Relaxed surfaces of Cu2CdGeS4 (I-42m)

Miller indices refer to the conventional cell with roughly a = 5.5 Å, c = 10.4 Å. A slab's termination, or an adsorbate's site, needn't be the most stable one. Unless it was free, the lattice is the bulk crystal's, which may come from another functional.

A (001) slab (3 Cd, 6 Cu, 3 Ge and 12 S atoms), relaxed in r2SCAN+rVV10:
24
Lattice="5.4772 0 0 0 5.4772 0 0 0 29.9938" pbc="T T F"
Cu 0 2.739 8.197
S 3.841 1.402 8.347
S 1.636 4.075 8.347
Cd 0 0 9.749
Ge 2.739 2.739 9.786
S 1.49 1.497 11.189
S 3.987 3.98 11.189
Cu 2.739 0 12.389
Cu 0 2.739 12.395
S 4.233 1.242 13.601
S 1.244 4.235 13.601
Ge 0 0 14.997
Cd 2.739 2.739 14.997
S 1.244 1.242 16.393
S 4.233 4.235 16.393
Cu 2.739 0 17.604
Cu 0 2.739 17.599
S 3.987 1.497 18.805
S 1.49 3.98 18.805
Cd 0 0 20.245
Ge 2.739 2.739 20.207
S 1.636 1.402 21.647
S 3.841 4.075 21.647
Cu 0 2.739 21.797

A (001) slab (3 Cd, 6 Cu, 3 Ge and 12 S atoms), relaxed in r2SCAN+rVV10 with the first 8 atoms held:
24
Lattice="5.4772 0 0 0 5.4772 0 0 0 28.7874" pbc="T T F"
Cu 2.739 0 12.395
Cu 0 2.739 12.395
S 3.982 1.495 13.601
S 1.495 3.982 13.601
Cd 0 0 14.997
Ge 2.739 2.739 14.997
S 1.495 1.495 16.393
S 3.982 3.982 16.393
Cu 2.739 0 7.414
Cu 0 2.739 7.414
S 4.079 1.399 8.115
S 1.399 4.079 8.115
Ge 0 0 9.671
Cd 2.739 2.739 9.866
S 1.245 1.245 11.179
S 4.232 4.232 11.179
Cu 2.739 0 17.657
Cu 0 2.739 17.657
S 4.226 1.251 18.795
S 1.251 4.226 18.795
Ge 0 0 20.267
Cd 2.739 2.739 20.356
S 1.216 1.216 21.59
S 4.261 4.261 21.59
